Relaxed structures: Pm-3m TmIn3(111) on R-3m NiBr2(0001)

1 cell of TmIn3(111) on 3 of NiBr2(0001), with [1-10] along [1-100]; the film is strained by −2.0% and −2.0% in the plane and +1.5% along its normal. The learned potential PET-MAD placed the film on the substrate, for up to three pairs of terminations. DFT then relaxed up to 6 Å on each side of the interface, with the rest of the substrate held and the rest of the film rigid, and the same atoms of each slab alone.

The interface (18 Br, 15 In, 9 Ni and 5 Tm atoms), relaxed in r2SCAN+rVV10:
47
Lattice="0 6.3097 0 -5.4643 -3.1548 0 0 0 43.2" pbc="T T F"
Br -3.643 0 6.943
Br 0 0 6.943
Br -1.821 3.155 6.943
Ni -3.643 -2.103 8.362
Ni -1.821 1.052 8.362
Ni 0 4.206 8.362
Br -1.821 -1.052 9.781
Br -3.643 2.103 9.781
Br 0 2.103 9.781
Br -3.643 -2.103 13.014
Br -1.821 1.052 13.014
Br 0 4.206 13.014
Ni -1.821 -1.052 14.433
Ni -3.643 2.103 14.433
Ni 0 2.103 14.433
Br -3.643 0 15.852
Br 0 0 15.852
Br -1.821 3.155 15.852
Br -5.459 -1.021 19.176
Br -3.67 2.096 19.176
Br -1.8 5.242 19.175
Ni -3.636 0 20.566
Ni -0.002 0.01 20.567
Ni -1.827 3.153 20.567
Br -3.643 -2.1 22
Br -1.822 1.054 21.959
Br -0.001 4.21 22.182
In -2.734 -0.527 25.138
In -0.037 1.067 25.14
In -2.716 2.608 25.14
Tm -0.005 4.209 25.273
In -0.92 -0.51 27.891
In -3.634 1.06 27.891
In -0.922 2.618 27.908
Tm -3.647 -2.099 28.012
In -4.561 -0.53 30.599
Tm -1.829 1.047 30.599
In -4.561 2.625 30.599
In -1.829 4.202 30.599
Tm -0.004 4.2 33.219
In -2.729 -0.513 33.319
In -0.029 1.046 33.315
In -2.727 2.605 33.316
Tm -3.644 4.199 35.885
In -0.914 -0.527 36.12
In -3.637 1.045 36.127
In -0.92 2.607 36.114

The strained slab of Pm-3m TmIn3(111) alone (15 In and 5 Tm atoms), relaxed in r2SCAN+rVV10:
20
Lattice="0 6.3097 0 -5.4643 -3.1548 0 0 0 25.6" pbc="T T F"
In -2.743 -0.531 7.296
In -0.032 1.062 7.286
In -2.72 2.613 7.285
Tm -0.006 4.21 7.627
In -0.92 -0.481 10.098
In -3.611 1.073 10.098
In -0.924 2.619 10.121
Tm -3.641 -2.086 10.195
In -4.556 -0.518 12.799
Tm -1.824 1.059 12.799
In -4.556 2.636 12.799
In -1.824 4.214 12.799
Tm 0.001 4.212 15.419
In -2.725 -0.501 15.518
In -0.025 1.058 15.515
In -2.722 2.617 15.515
Tm -3.64 -2.099 18.085
In -0.91 -0.515 18.32
In -3.633 1.056 18.326
In -0.916 2.619 18.314
